Relaxed structures: Pmn21 TaIrTe4(001) on P63/mmc Hf(10-11)

3 cells of TaIrTe4(001) on 8 of Hf(10-11), with [100] along [10-1-2]; the film is strained by +1.5% and +0.1% in the plane and −0.5% along its normal. The learned potential PET-MAD placed the film on the substrate, for up to three pairs of terminations. DFT then relaxed up to 6 Å on each side of the interface, with the rest of the substrate held and the rest of the film rigid, and the same atoms of each slab alone.

The interface (80 Hf, 12 Ir, 12 Ta and 48 Te atoms), relaxed in r2SCAN+rVV10:
152
Lattice="0 11.4574 0 -12.7309 0 0 0 0 35.84" pbc="T T F"
Hf -9.547 1.159 6.646
Hf -6.365 1.159 6.646
Hf -3.182 1.159 6.646
Hf 0.001 1.159 6.646
Hf -11.139 6.888 6.646
Hf -7.956 6.888 6.646
Hf -4.773 6.888 6.646
Hf -1.59 6.888 6.646
Hf -9.552 4.307 7.013
Hf -6.37 4.307 7.013
Hf -3.187 4.307 7.013
Hf -0.004 4.307 7.013
Hf -11.144 10.035 7.013
Hf -7.961 10.035 7.013
Hf -4.778 10.035 7.013
Hf -1.596 10.035 7.013
Hf -11.137 2.428 8.897
Hf -7.954 2.428 8.897
Hf -4.772 2.428 8.897
Hf -1.589 2.428 8.897
Hf -12.728 8.157 8.897
Hf -9.546 8.157 8.897
Hf -6.363 8.157 8.897
Hf -3.18 8.157 8.897
Hf -11.142 5.523 9.37
Hf -7.96 5.523 9.37
Hf -4.777 5.523 9.37
Hf -1.594 5.523 9.37
Hf -9.551 11.252 9.37
Hf -6.368 11.252 9.37
Hf -3.186 11.252 9.37
Hf -0.003 11.252 9.37
Hf -9.548 3.735 11.384
Hf -6.365 3.735 11.384
Hf -3.183 3.735 11.384
Hf 0 3.735 11.384
Hf -11.139 9.464 11.384
Hf -7.957 9.464 11.384
Hf -4.774 9.464 11.384
Hf -1.591 9.464 11.384
Hf -11.139 1.092 11.787
Hf -7.957 1.092 11.787
Hf -4.774 1.092 11.787
Hf -1.591 1.092 11.787
Hf -9.548 6.82 11.787
Hf -6.365 6.82 11.787
Hf -3.183 6.82 11.787
Hf 0 6.82 11.787
Hf -12.704 10.819 13.699
Hf -6.319 10.825 13.699
Hf -1.645 5.046 13.826
Hf -11.138 5.06 13.818
Hf -8 5.054 13.799
Hf -4.791 4.999 13.859
Hf -9.519 10.749 13.863
Hf -3.199 10.756 13.852
Hf -9.62 2.396 14.229
Hf -6.413 2.454 14.226
Hf -0.04 2.467 14.183
Hf -4.678 8.094 14.17
Hf -11.034 8.15 14.222
Hf -7.951 8.155 14.19
Hf -1.567 8.172 14.18
Hf -3.255 2.388 14.267
Hf -6.405 6.316 16.022
Hf -0.058 6.339 16.009
Hf -7.895 0.531 16.136
Hf -1.564 0.528 16.079
Hf -10.987 0.476 16.209
Hf -9.665 6.321 16.284
Hf -3.305 6.303 16.254
Hf -6.171 9.457 16.288
Hf -4.579 0.518 16.371
Hf -12.615 9.45 16.358
Hf -11.273 3.654 16.611
Hf -8.174 3.666 16.575
Hf -1.859 3.656 16.657
Hf -4.943 3.681 16.789
Hf -9.312 9.365 16.843
Hf -2.993 9.381 16.755
Te -0.174 1.685 18.253
Te -6.548 1.684 18.446
Te -0.343 5.447 18.683
Te -6.634 5.524 18.686
Te -6.699 9.331 18.927
Te -0.349 9.374 19.096
Te -9.906 11.349 19.089
Te -9.756 3.546 19.191
Te -9.951 7.346 19.162
Te -3.607 7.389 19.247
Te -3.563 11.319 19.308
Te -3.362 3.558 19.363
Ta -12.507 3.381 20.488
Ir -5.845 3.621 20.538
Ta -12.543 0.249 20.633
Ta -8.22 1.612 20.68
Ta -8.341 5.52 20.729
Ir -2.252 5.54 20.731
Ta -12.513 7.182 20.748
Ir -5.983 7.392 20.684
Ir -2.44 9.312 20.728
Ir -5.997 11.261 20.676
Ta -8.576 9.358 20.775
Ir -2.244 1.701 20.892
Te -4.711 1.704 22.002
Te -4.659 5.505 21.969
Te -4.745 9.336 22.025
Te -11.181 9.407 21.999
Te -10.836 1.753 22.097
Te -10.934 5.406 22.059
Te -7.622 3.584 22.529
Te -1.52 3.649 22.52
Te -1.717 7.444 22.549
Te -1.648 11.181 22.539
Te -7.818 7.442 22.629
Te -7.811 11.198 22.65
Te -10.449 3.605 25.431
Te -10.449 7.424 25.431
Te -10.449 11.243 25.431
Te -4.317 3.606 25.477
Te -4.317 7.425 25.477
Te -4.317 11.245 25.477
Te -0.971 1.693 25.904
Te -0.971 5.513 25.904
Te -0.971 9.332 25.904
Te -7.365 1.699 26.075
Te -7.365 5.518 26.075
Te -7.365 9.337 26.075
Ta -11.117 1.694 27.301
Ir -4.972 1.696 27.293
Ta -11.117 5.513 27.301
Ir -4.972 5.515 27.293
Ta -11.117 9.332 27.301
Ir -4.972 9.334 27.293
Ir -8.621 3.609 27.429
Ta -2.482 3.606 27.386
Ir -8.621 7.428 27.429
Ta -2.482 7.425 27.386
Ir -8.621 11.247 27.429
Ta -2.482 11.244 27.386
Te -6.226 3.609 28.684
Te -6.226 7.428 28.684
Te -6.226 11.247 28.684
Te -12.622 3.608 28.804
Te -12.622 7.427 28.804
Te -12.622 11.246 28.804
Te -9.313 1.701 29.242
Te -9.313 5.52 29.242
Te -9.313 9.339 29.242
Te -3.131 1.696 29.266
Te -3.131 5.515 29.266
Te -3.131 9.334 29.266

The strained slab of Pmn21 TaIrTe4(001) alone (12 Ir, 12 Ta and 48 Te atoms), relaxed in r2SCAN+rVV10:
72
Lattice="0 11.4574 0 -12.7309 0 0 0 0 24" pbc="T T F"
Te -0.384 1.685 6.718
Te -0.384 5.504 6.718
Te -0.383 9.323 6.719
Te -6.527 1.685 6.856
Te -6.527 5.504 6.856
Te -6.528 9.323 6.856
Te -9.827 3.594 7.263
Te -9.828 7.413 7.263
Te -9.827 11.232 7.263
Te -3.44 3.596 7.369
Te -3.44 7.414 7.369
Te -3.44 11.233 7.37
Ta -12.442 3.594 8.602
Ta -12.442 7.413 8.602
Ta -12.442 11.233 8.602
Ir -2.179 1.685 8.724
Ir -5.821 3.594 8.655
Ir -2.179 5.504 8.724
Ir -5.821 7.413 8.655
Ir -2.178 9.322 8.723
Ir -5.821 11.232 8.655
Ta -8.324 1.686 8.795
Ta -8.324 5.505 8.795
Ta -8.324 9.323 8.795
Te -4.558 1.685 10.006
Te -4.558 5.504 10.006
Te -4.558 9.323 10.005
Te -10.932 1.684 10.101
Te -10.932 5.503 10.101
Te -10.932 9.322 10.101
Te -1.507 3.595 10.545
Te -1.506 7.414 10.545
Te -1.507 11.233 10.544
Te -7.624 3.595 10.661
Te -7.624 7.414 10.661
Te -7.624 11.233 10.661
Te -10.458 3.595 13.377
Te -4.326 3.596 13.423
Te -10.458 7.414 13.377
Te -4.326 7.415 13.423
Te -10.458 11.233 13.377
Te -4.326 11.234 13.423
Te -0.98 1.683 13.85
Te -0.98 5.502 13.85
Te -0.98 9.321 13.85
Te -7.374 1.688 14.022
Te -7.374 5.507 14.022
Te -7.374 9.326 14.022
Ta -11.126 1.684 15.247
Ir -4.981 1.685 15.24
Ta -11.126 5.503 15.247
Ir -4.981 5.505 15.24
Ta -11.126 9.322 15.247
Ir -4.981 9.324 15.24
Ta -2.491 3.595 15.333
Ta -2.491 7.415 15.333
Ta -2.491 11.234 15.333
Ir -8.63 3.598 15.375
Ir -8.63 7.417 15.375
Ir -8.63 11.237 15.375
Te -6.235 3.598 16.63
Te -6.235 7.418 16.63
Te -6.235 11.237 16.63
Te -12.631 3.598 16.75
Te -12.631 7.417 16.75
Te -12.631 11.236 16.75
Te -9.322 1.69 17.188
Te -3.14 1.685 17.212
Te -9.322 5.509 17.188
Te -3.14 5.504 17.212
Te -9.322 9.329 17.188
Te -3.14 9.323 17.212
